Relaxed crystal structures

SbO2(OH) (Fdd2), relaxed in r2SCAN:
{"group": "Fdd2", "cell": {"a": 9.899, "b": 10.651, "c": 10.633}, "sites": [["Sb", "16b", 0.1246, 0.1249, 0], ["O", "8a", 0, 0, 0.0589], ["O", "8a", 0, 0, 0.6858], ["O", "16b", 0.0048, 0.3133, 0.3781], ["O", "16b", 0.0361, 0.2549, 0.1206], ["H", "16b", 0.0326, 0.1996, 0.5741]]}

SbO2(OH) (P21/c), relaxed in r2SCAN:
{"group": "P2_1/n", "cell": {"a": 5.472, "b": 5.125, "c": 8.081, "beta": 90.57}, "sites": [["Sb", "4e", 0.2347, 0.0202, 0.098], ["O", "4e", 0.5652, 0.2066, 0.0718], ["O", "4e", 0.0778, 0.1741, 0.8998], ["O", "4e", 0.1168, 0.2987, 0.2372], ["H", "4e", 0.637, 0.2442, 0.1821]]}
